Relaxed structures from a DFT study of atomic F adsorbed on Mo(110) precovered with 8.0 N per nm²

They can include metastable forms and reference structures, such as a clean host or a free molecule. Learned potentials proposed many of the starting structures, and made any amorphous part.

A slab (FMo64N9), relaxed in rev-vdW-DF2 with the first 32 atoms held:
74
Lattice="10.9074 0 0 -3.6358 10.2836 0 0 0 22.5" pbc="T T F"
Mo 0 0 6
Mo 2.727 0 6
Mo 5.454 0 6
Mo 8.181 0 6
Mo -0.909 2.571 6
Mo 1.818 2.571 6
Mo 4.545 2.571 6
Mo 7.272 2.571 6
Mo -1.818 5.142 6
Mo 0.909 5.142 6
Mo 3.636 5.142 6
Mo 6.363 5.142 6
Mo -2.727 7.713 6
Mo 0 7.713 6
Mo 2.727 7.713 6
Mo 5.454 7.713 6
Mo 0.909 1.285 8.226
Mo 3.636 1.285 8.226
Mo 6.363 1.285 8.226
Mo 9.089 1.285 8.226
Mo 0 3.856 8.226
Mo 2.727 3.856 8.226
Mo 5.454 3.856 8.226
Mo 8.181 3.856 8.226
Mo -0.909 6.427 8.226
Mo 1.818 6.427 8.226
Mo 4.545 6.427 8.226
Mo 7.272 6.427 8.226
Mo -1.818 8.998 8.226
Mo 0.909 8.998 8.226
Mo 3.636 8.998 8.226
Mo 6.363 8.998 8.226
Mo 8.17 0.005 10.382
Mo 4.548 2.54 10.436
Mo -0.91 2.603 10.425
Mo 1.817 2.565 10.441
Mo 6.374 5.158 10.406
Mo 2.748 7.673 10.413
Mo -0.913 10.278 10.445
Mo 7.245 10.277 10.446
Mo 7.27 2.582 10.536
Mo 3.661 5.142 10.452
Mo -1.816 5.163 10.528
Mo 0.909 5.153 10.45
Mo -0.001 7.709 10.465
Mo 5.453 7.707 10.548
Mo 8.156 7.739 10.48
Mo 1.822 10.278 10.497
Mo 0.932 8.915 12.55
Mo 0.894 1.329 12.597
Mo 2.751 3.793 12.599
Mo 6.514 1.029 12.727
Mo 9.193 1.585 12.678
Mo 5.342 3.538 12.693
Mo 8.027 4.088 12.728
Mo 4.72 6.153 12.719
Mo -0.921 6.461 12.655
Mo 3.528 8.681 12.704
Mo 6.187 9.278 12.709
Mo 3.634 1.186 12.828
Mo 0.024 3.921 12.811
Mo 1.844 6.312 12.809
Mo 7.369 6.784 12.824
Mo -1.828 9.13 12.82
N 6.357 5.12 13.346
N 8.166 0.003 13.375
N 1.81 2.57 13.733
N 5.169 1.955 13.803
N 9.385 3.163 13.785
N 0.45 5.55 13.846
N 3.369 7.075 13.789
N 7.543 8.464 13.823
N -0.326 9.778 13.828
F -2.16 6.173 14.34

A slab (FMo64N9), relaxed in rev-vdW-DF2 with the first 32 atoms held:
74
Lattice="10.9074 0 0 -3.6358 10.2836 0 0 0 22.5" pbc="T T F"
Mo 0 0 6
Mo 2.727 0 6
Mo 5.454 0 6
Mo 8.181 0 6
Mo -0.909 2.571 6
Mo 1.818 2.571 6
Mo 4.545 2.571 6
Mo 7.272 2.571 6
Mo -1.818 5.142 6
Mo 0.909 5.142 6
Mo 3.636 5.142 6
Mo 6.363 5.142 6
Mo -2.727 7.713 6
Mo 0 7.713 6
Mo 2.727 7.713 6
Mo 5.454 7.713 6
Mo 0.909 1.285 8.226
Mo 3.636 1.285 8.226
Mo 6.363 1.285 8.226
Mo 9.089 1.285 8.226
Mo 0 3.856 8.226
Mo 2.727 3.856 8.226
Mo 5.454 3.856 8.226
Mo 8.181 3.856 8.226
Mo -0.909 6.427 8.226
Mo 1.818 6.427 8.226
Mo 4.545 6.427 8.226
Mo 7.272 6.427 8.226
Mo -1.818 8.998 8.226
Mo 0.909 8.998 8.226
Mo 3.636 8.998 8.226
Mo 6.363 8.998 8.226
Mo 2.734 0.005 10.441
Mo 8.191 0.011 10.382
Mo 4.573 2.527 10.426
Mo 9.975 2.62 10.414
Mo 6.358 5.151 10.406
Mo 0.009 7.724 10.447
Mo 2.728 7.684 10.428
Mo -0.001 0.001 10.486
Mo 5.484 0.013 10.46
Mo 1.815 2.569 10.451
Mo 3.64 5.127 10.489
Mo 0.898 5.15 10.455
Mo 9.07 5.155 10.493
Mo 5.453 7.705 10.53
Mo 8.175 7.723 10.482
Mo 7.271 2.582 10.554
Mo 0.872 1.353 12.53
Mo 2.765 3.759 12.535
Mo 0.922 8.934 12.608
Mo 6.535 0.987 12.735
Mo 9.196 1.603 12.709
Mo 5.339 3.499 12.731
Mo 8.004 4.11 12.724
Mo 4.699 6.179 12.713
Mo -0.901 6.478 12.696
Mo 3.533 8.695 12.678
Mo 6.199 9.246 12.715
Mo 0.002 3.928 12.811
Mo 1.821 6.311 12.811
Mo 7.379 6.759 12.787
Mo -1.812 9.109 12.791
Mo 3.644 1.166 12.859
N 6.318 5.123 13.319
N 4.564 10.275 13.383
N 2.138 0.514 13.829
N 5.184 1.893 13.825
N 9.373 3.209 13.791
N 1.492 4.617 13.806
N 3.355 7.113 13.783
N 0.251 7.603 13.777
N 7.553 8.416 13.809
F 8.736 6.07 14.337

A slab (FMo64N9), relaxed in rev-vdW-DF2 with the first 32 atoms held:
74
Lattice="10.9074 0 0 -3.6358 10.2836 0 0 0 22.5" pbc="T T F"
Mo 0 0 6
Mo 2.727 0 6
Mo 5.454 0 6
Mo 8.181 0 6
Mo -0.909 2.571 6
Mo 1.818 2.571 6
Mo 4.545 2.571 6
Mo 7.272 2.571 6
Mo -1.818 5.142 6
Mo 0.909 5.142 6
Mo 3.636 5.142 6
Mo 6.363 5.142 6
Mo -2.727 7.713 6
Mo 0 7.713 6
Mo 2.727 7.713 6
Mo 5.454 7.713 6
Mo 0.909 1.285 8.226
Mo 3.636 1.285 8.226
Mo 6.363 1.285 8.226
Mo 9.089 1.285 8.226
Mo 0 3.856 8.226
Mo 2.727 3.856 8.226
Mo 5.454 3.856 8.226
Mo 8.181 3.856 8.226
Mo -0.909 6.427 8.226
Mo 1.818 6.427 8.226
Mo 4.545 6.427 8.226
Mo 7.272 6.427 8.226
Mo -1.818 8.998 8.226
Mo 0.909 8.998 8.226
Mo 3.636 8.998 8.226
Mo 6.363 8.998 8.226
Mo 8.165 0.052 10.424
Mo 4.537 2.569 10.39
Mo 0.917 5.116 10.441
Mo 6.341 5.187 10.447
Mo 2.735 7.721 10.395
Mo -0.898 10.254 10.426
Mo 5.451 0.001 10.537
Mo 10.903 0.003 10.455
Mo 1.836 2.55 10.495
Mo -0.908 2.573 10.456
Mo 7.243 2.578 10.461
Mo 3.627 5.146 10.531
Mo 9.078 5.145 10.455
Mo -2.72 7.716 10.452
Mo 0.007 7.693 10.488
Mo 5.437 7.727 10.48
Mo 6.333 9.137 12.55
Mo 0.854 1.191 12.616
Mo 8.167 3.933 12.592
Mo 3.508 1.011 12.709
Mo 6.157 1.587 12.725
Mo 2.895 3.645 12.709
Mo 5.553 4.207 12.723
Mo 1.692 6.148 12.703
Mo -0.955 6.321 12.67
Mo 4.327 6.716 12.737
Mo 1.032 8.774 12.691
Mo 3.78 9.337 12.703
Mo 0.062 3.722 12.822
Mo -1.793 8.874 12.776
Mo 9.009 1.442 12.86
Mo 7.187 6.612 12.857
N 2.684 7.779 13.348
N 4.528 2.613 13.384
N 7.476 0.657 13.814
N 1.55 4.553 13.8
N -1.462 4.711 13.755
N 5.675 5.824 13.817
N -0.299 9.706 13.784
N -0.427 2.094 13.874
N -2.289 7.31 13.868
F -3.201 9.781 14.138

A slab (FMo64N9), relaxed in rev-vdW-DF2 with the first 32 atoms held:
74
Lattice="10.9074 0 0 -3.6358 10.2836 0 0 0 22.5" pbc="T T F"
Mo 0 0 6
Mo 2.727 0 6
Mo 5.454 0 6
Mo 8.181 0 6
Mo -0.909 2.571 6
Mo 1.818 2.571 6
Mo 4.545 2.571 6
Mo 7.272 2.571 6
Mo -1.818 5.142 6
Mo 0.909 5.142 6
Mo 3.636 5.142 6
Mo 6.363 5.142 6
Mo -2.727 7.713 6
Mo 0 7.713 6
Mo 2.727 7.713 6
Mo 5.454 7.713 6
Mo 0.909 1.285 8.226
Mo 3.636 1.285 8.226
Mo 6.363 1.285 8.226
Mo 9.089 1.285 8.226
Mo 0 3.856 8.226
Mo 2.727 3.856 8.226
Mo 5.454 3.856 8.226
Mo 8.181 3.856 8.226
Mo -0.909 6.427 8.226
Mo 1.818 6.427 8.226
Mo 4.545 6.427 8.226
Mo 7.272 6.427 8.226
Mo -1.818 8.998 8.226
Mo 0.909 8.998 8.226
Mo 3.636 8.998 8.226
Mo 6.363 8.998 8.226
Mo 8.179 0.032 10.425
Mo 4.556 2.588 10.406
Mo 0.929 5.102 10.413
Mo 2.716 7.718 10.383
Mo 5.427 7.707 10.446
Mo 8.176 7.707 10.445
Mo -0.906 10.253 10.436
Mo 7.271 10.278 10.441
Mo 5.452 0.012 10.536
Mo -0.909 2.582 10.451
Mo 1.842 2.572 10.452
Mo 7.273 2.593 10.529
Mo 3.634 5.137 10.548
Mo 9.088 5.138 10.464
Mo 6.338 5.168 10.479
Mo 0.004 7.707 10.497
Mo -0.887 6.344 12.549
Mo 0.932 1.222 12.599
Mo 6.347 9.043 12.597
Mo 3.524 0.967 12.693
Mo 6.206 1.516 12.729
Mo 2.902 3.582 12.72
Mo 8.169 3.891 12.656
Mo 1.708 6.111 12.704
Mo 4.368 6.707 12.709
Mo 1.059 8.743 12.726
Mo 3.739 9.299 12.677
Mo 9.112 1.351 12.81
Mo 0.025 3.741 12.81
Mo 5.55 4.213 12.823
Mo 7.26 6.559 12.82
Mo -1.821 8.9 12.827
N 4.538 2.549 13.349
N 2.711 7.717 13.373
N 7.272 10.277 13.733
N 7.566 0.593 13.786
N 9.538 2.979 13.847
N 1.551 4.505 13.789
N 5.724 5.893 13.822
N -2.146 7.208 13.827
N -0.287 9.669 13.803
F 6.929 3.603 14.339

A slab (Mo64N9), relaxed in rev-vdW-DF2 with the first 32 atoms held:
73
Lattice="10.9074 0 0 -3.6358 10.2836 0 0 0 22.5" pbc="T T F"
Mo 0 0 6
Mo 2.727 0 6
Mo 5.454 0 6
Mo 8.181 0 6
Mo -0.909 2.571 6
Mo 1.818 2.571 6
Mo 4.545 2.571 6
Mo 7.272 2.571 6
Mo -1.818 5.142 6
Mo 0.909 5.142 6
Mo 3.636 5.142 6
Mo 6.363 5.142 6
Mo -2.727 7.713 6
Mo 0 7.713 6
Mo 2.727 7.713 6
Mo 5.454 7.713 6
Mo 0.909 1.285 8.226
Mo 3.636 1.285 8.226
Mo 6.363 1.285 8.226
Mo 9.089 1.285 8.226
Mo 0 3.856 8.226
Mo 2.727 3.856 8.226
Mo 5.454 3.856 8.226
Mo 8.181 3.856 8.226
Mo -0.909 6.427 8.226
Mo 1.818 6.427 8.226
Mo 4.545 6.427 8.226
Mo 7.272 6.427 8.226
Mo -1.818 8.998 8.226
Mo 0.909 8.998 8.226
Mo 3.636 8.998 8.226
Mo 6.363 8.998 8.226
Mo 4.55 2.543 10.441
Mo -0.914 2.6 10.441
Mo 1.818 2.571 10.448
Mo 0.914 5.145 10.448
Mo 6.372 5.146 10.394
Mo 2.754 7.668 10.429
Mo 8.154 7.757 10.43
Mo -0.915 10.28 10.448
Mo 4.535 10.28 10.393
Mo 7.271 2.571 10.534
Mo -1.82 5.149 10.497
Mo 3.66 5.146 10.46
Mo 0 7.713 10.462
Mo 1.82 10.276 10.498
Mo 7.246 10.279 10.461
Mo 5.454 7.713 10.556
Mo -0.939 6.499 12.545
Mo 0.937 8.927 12.545
Mo 0.895 1.334 12.606
Mo 2.74 3.809 12.606
Mo 6.515 1.034 12.727
Mo 9.195 1.59 12.699
Mo 5.347 3.553 12.698
Mo 8.029 4.11 12.727
Mo 4.716 6.142 12.732
Mo 7.382 6.756 12.734
Mo 3.526 8.672 12.733
Mo 6.19 9.286 12.732
Mo 3.628 1.195 12.825
Mo 0.007 3.948 12.826
Mo 1.833 6.322 12.846
Mo -1.833 9.104 12.847
N 8.16 0.005 13.383
N 6.382 5.139 13.379
N 1.815 2.574 13.741
N 5.165 1.962 13.797
N 9.378 3.181 13.799
N 0.335 5.647 13.828
N 3.365 7.06 13.816
N 7.54 8.368 13.816
N -0.336 9.779 13.829
